Relaxed surfaces of Ce4N3F (Cmmm)

Miller indices refer to the conventional cell with roughly a = 7.2 Å, b = 10.1 Å, c = 3.6 Å. A slab's termination, or an adsorbate's site, needn't be the most stable one. Unless it was free, the lattice is the bulk crystal's, which may come from another functional.

A (010) slab (12 Ce, 3 F and 9 N atoms, net moment 1 μB), relaxed in r2SCAN with the first 8 atoms held:
24
Lattice="3.5909 0 0 0 7.2222 0 0 0 28.3806" pbc="T T F"
N 0 1.806 12.945
Ce 1.795 3.611 12.887
N 0 5.417 12.945
Ce 1.795 0 13.003
N 1.795 0 15.494
Ce 0 1.71 15.494
F 1.795 3.611 15.494
Ce 0 5.512 15.494
Ce 1.795 0 7.654
Ce 1.795 3.611 7.851
N 0 1.741 8.021
N 0 5.481 8.021
F 1.795 0 10.252
N 1.795 3.611 10.325
Ce 0 1.9 10.415
Ce 0 5.323 10.415
Ce 1.795 0 17.999
Ce 1.795 3.611 18.025
N 0 1.812 18.112
N 0 5.41 18.112
N 1.795 3.611 20.433
Ce 0 1.93 20.485
Ce 0 5.293 20.485
F 1.795 0 20.661

A (201) slab (16 Ce, 4 F and 12 N atoms, net moment 2.1 μB), relaxed in r2SCAN:
32
Lattice="7.2052 0 0 -0.0064 7.2052 0 0 0 23.3534" pbc="T T F"
Ce 6.19 6.195 7.672
F 0.877 0.878 7.802
Ce 6.253 2.739 7.944
Ce 2.766 2.768 7.939
Ce 2.734 6.255 7.944
N 4.555 0.835 8.034
N 4.518 4.522 8.014
N 0.831 4.556 8.034
F 6.314 6.32 10.213
N 6.304 2.704 10.285
N 2.698 6.307 10.285
Ce 4.469 0.94 10.437
N 2.703 2.706 10.374
Ce 0.937 4.47 10.437
Ce 4.457 4.461 10.44
Ce 0.958 0.959 10.474
Ce 2.662 2.664 12.88
Ce 6.356 2.682 12.916
Ce 2.677 6.358 12.916
Ce 6.361 6.367 12.913
N 0.916 0.917 12.98
N 4.52 0.919 13.068
N 0.915 4.521 13.068
F 4.504 4.508 13.141
N 6.27 2.788 15.32
N 2.783 6.272 15.32
N 6.3 6.306 15.339
Ce 0.854 0.855 15.414
Ce 4.572 0.883 15.41
Ce 0.879 4.573 15.41
F 2.742 2.745 15.551
Ce 4.629 4.633 15.681

A (110) slab (8 Ce, 2 F and 6 N atoms, net moment 1.2 μB), relaxed in r2SCAN with the first 8 atoms held:
16
Lattice="3.5909 0 0 0 6.2466 0 0 0 25.8595" pbc="T T F"
N 0 1.036 10.737
N 1.795 4.159 10.737
Ce 0 3.171 12.132
Ce 1.795 6.191 12.176
F 1.795 2.072 13.683
N 0 5.195 13.683
Ce 0 0.973 15.234
Ce 1.795 4.198 15.19
F 1.795 6.228 8.025
N 0 3.112 8.467
Ce 1.795 2.104 9.199
Ce 0 5.151 9.229
N 1.795 6.234 16.623
N 0 3.106 16.682
Ce 1.795 2.084 17.987
Ce 0 5.19 18

A (100) slab (24 Ce, 6 F and 18 N atoms, net moment 1.5 μB), relaxed in r2SCAN:
48
Lattice="7.1817 0 0 0 10.1942 0 0 0 26.4132" pbc="T T F"
Ce 0 5.022 7.84
Ce 3.591 5.022 7.84
N 0 2.969 8.223
N 3.591 2.969 8.223
Ce 1.795 2.495 9.507
Ce 5.386 2.495 9.507
N 1.795 5.104 9.548
N 5.386 5.104 9.548
Ce 1.795 7.629 9.691
Ce 5.386 7.629 9.691
F 1.795 10.163 9.688
F 5.386 10.163 9.688
Ce 0 5.051 11.285
Ce 3.591 5.051 11.285
N 0 7.595 11.33
N 3.591 7.595 11.33
N 0 2.498 11.387
N 3.591 2.498 11.387
Ce 0 10.174 11.507
Ce 3.591 10.174 11.507
Ce 1.795 2.455 13.207
Ce 5.386 2.455 13.207
F 1.795 5.042 13.207
F 5.386 5.042 13.207
Ce 1.795 7.664 13.207
Ce 5.386 7.664 13.207
N 1.795 10.166 13.207
N 5.386 10.166 13.207
Ce 0 10.174 14.906
Ce 3.591 10.174 14.906
N 0 2.498 15.026
N 3.591 2.498 15.026
Ce 0 5.051 15.128
Ce 3.591 5.051 15.128
N 0 7.595 15.083
N 3.591 7.595 15.083
Ce 1.795 7.629 16.722
Ce 5.386 7.629 16.722
F 1.795 10.163 16.725
F 5.386 10.163 16.725
Ce 1.795 2.495 16.906
Ce 5.386 2.495 16.906
N 1.795 5.104 16.865
N 5.386 5.104 16.865
N 0 2.969 18.19
N 3.591 2.969 18.19
Ce 0 5.022 18.573
Ce 3.591 5.022 18.573
